Relaxed crystal structures

TbIrSi3 (I4mm), relaxed in r2SCAN:
{"group": "I4mm", "cell": {"a": 4.179, "c": 9.765}, "sites": [["Tb", "2a", 0, 0, 0], ["Ir", "2a", 0, 0, 0.3459], ["Si", "2a", 0, 0, 0.5841], ["Si", "4b", 0, 0.5, 0.234]]}

YRhSi3 (I4mm), relaxed in r2SCAN:
{"group": "I4mm", "cell": {"a": 4.158, "c": 9.746}, "sites": [["Y", "2a", 0, 0, 0], ["Rh", "2a", 0, 0, 0.3466], ["Si", "2a", 0, 0, 0.5848], ["Si", "4b", 0, 0.5, 0.2349]]}

ThIrSi3 (I4mm), relaxed in r2SCAN:
{"group": "I4mm", "cell": {"a": 4.266, "c": 9.728}, "sites": [["Th", "2a", 0, 0, 0], ["Ir", "2a", 0, 0, 0.3433], ["Si", "2a", 0, 0, 0.5875], ["Si", "4b", 0, 0.5, 0.2344]]}

AcPdGaSi2 (I4mm), relaxed in r2SCAN:
{"group": "I4mm", "cell": {"a": 4.438, "c": 10.158}, "sites": [["Ac", "2a", 0, 0, 0], ["Pd", "2a", 0, 0, 0.3499], ["Ga", "2a", 0, 0, 0.6061], ["Si", "4b", 0, 0.5, 0.2464]]}

LaIrSi3 (I4mm), relaxed in PBEsol:
{"group": "I4mm", "cell": {"a": 4.257, "c": 9.808}, "sites": [["La", "2a", 0, 0, 0], ["Ir", "2a", 0, 0, 0.3453], ["Si", "2a", 0, 0, 0.5867], ["Si", "4b", 0, 0.5, 0.2366]]}

CaOsSi3 (I4mm), relaxed in r2SCAN:
{"group": "I4mm", "cell": {"a": 4.155, "c": 10.07}, "sites": [["Ca", "2a", 0, 0, 0], ["Os", "2a", 0, 0, 0.3484], ["Si", "2a", 0, 0, 0.5836], ["Si", "4b", 0, 0.5, 0.2368]]}

LaPtSi3 (I4mm), relaxed in r2SCAN:
{"group": "I4mm", "cell": {"a": 4.366, "c": 9.638}, "sites": [["La", "2a", 0, 0, 0], ["Pt", "2a", 0, 0, 0.3501], ["Si", "2a", 0, 0, 0.603], ["Si", "4b", 0, 0.5, 0.2386]]}
